Relaxed crystal structures

TiNi (Pnma), relaxed in r2SCAN:
{"group": "Pnma", "cell": {"a": 10.668, "b": 4.023, "c": 5.021}, "sites": [["Ti", "4c", 0.2067, 0.25, 0.5287], ["Ti", "4c", 0.9583, 0.25, 0.7526], ["Ni", "4c", 0.1527, 0.25, 0.0359], ["Ni", "4c", 0.9002, 0.25, 0.257]]}

TiNi (I41/amd), relaxed in r2SCAN:
{"group": "I4_1/amd", "origin": 2, "cell": {"a": 3.416, "c": 18.951}, "sites": [["Ti", "8e", 0, 0.25, 0.1784], ["Ni", "8e", 0, 0.25, 0.0446]]}

TiNi (Imma), relaxed in r2SCAN:
{"group": "Imma", "cell": {"a": 2.985, "b": 3.878, "c": 18.911}, "sites": [["Ti", "4e", 0, 0.25, 0.1784], ["Ti", "4e", 0, 0.25, 0.5703], ["Ni", "4e", 0, 0.25, 0.0424], ["Ni", "4e", 0, 0.25, 0.7011]]}
